Relaxed structures: I4/mmm Ca4As2O(001) on I4/mmm Ca4Sb2O(001)

1 cell of Ca4As2O(001) on 1 of Ca4Sb2O(001), with [100] along [010]; the film is strained by +3.3% and +3.3% in the plane and −1.3% along its normal. The learned potential PET-MAD placed the film on the substrate, for up to three pairs of terminations. DFT then relaxed up to 6 Å on each side of the interface, with the rest of the substrate held and the rest of the film rigid, and the same atoms of each slab alone.

The interface (6 As, 24 Ca, 6 O and 6 Sb atoms), relaxed in r2SCAN+rVV10:
42
Lattice="4.679 0 0 0 4.679 0 0 0 57.6" pbc="T T F"
Ca 0 0 6.716
Sb 2.336 2.341 6.952
Ca 0.001 2.338 9.243
O 0 4.677 9.185
Ca 2.338 4.676 9.242
Sb 2.339 2.339 11.509
Ca 0 0 11.932
Ca 2.339 2.339 14.686
Sb 0 0 15.108
Ca 2.339 0 17.372
Ca 0 2.339 17.372
O 2.339 2.339 17.372
Sb 0 0 19.636
Ca 2.339 2.339 20.058
Ca 0 0 22.812
Sb 2.339 2.339 23.234
O 0.001 4.678 25.444
Ca 2.34 0 25.47
Ca 0.001 2.339 25.47
Sb 2.341 2.339 27.717
Ca 0.002 4.678 28.238
Ca 2.345 2.337 30.795
As 0.002 0 31.246
Ca 0.003 2.339 33.312
O 2.343 2.339 33.316
Ca 2.342 4.678 33.312
As 0.003 4.678 35.361
Ca 2.343 2.339 35.891
Ca 0.003 4.678 38.292
As 2.343 2.338 38.822
Ca 0.003 2.339 40.879
O 0.003 4.678 40.879
Ca 2.343 4.678 40.88
As 2.343 2.339 42.937
Ca 0.003 4.678 43.467
Ca 2.343 2.339 45.869
As 0.003 4.678 46.399
Ca 0.002 2.336 48.452
O 2.341 2.337 48.498
Ca 2.343 4.678 48.451
As 0 4.673 50.519
Ca 2.344 2.345 50.91

The strained slab of I4/mmm Ca4As2O(001) alone (6 As, 12 Ca and 3 O atoms), relaxed in r2SCAN+rVV10:
21
Lattice="4.679 0 0 0 4.679 0 0 0 33.6" pbc="T T F"
Ca 2.349 2.341 6.766
As 4.676 4.676 7.156
Ca 2.343 0 9.225
Ca 0.006 2.338 9.224
O 2.343 2.338 9.174
As 0.006 0 11.284
Ca 2.345 2.339 11.814
Ca 0.006 4.678 14.216
As 2.345 2.339 14.745
Ca 0.006 2.339 16.802
O 0.006 4.678 16.802
Ca 2.346 4.678 16.804
As 2.345 2.339 18.861
Ca 0.006 4.678 19.391
Ca 2.346 2.339 21.793
As 0.006 4.678 22.322
Ca 0.005 2.336 24.375
O 2.343 2.338 24.421
Ca 2.346 4.678 24.375
As 0.003 4.674 26.442
Ca 2.347 2.346 26.834
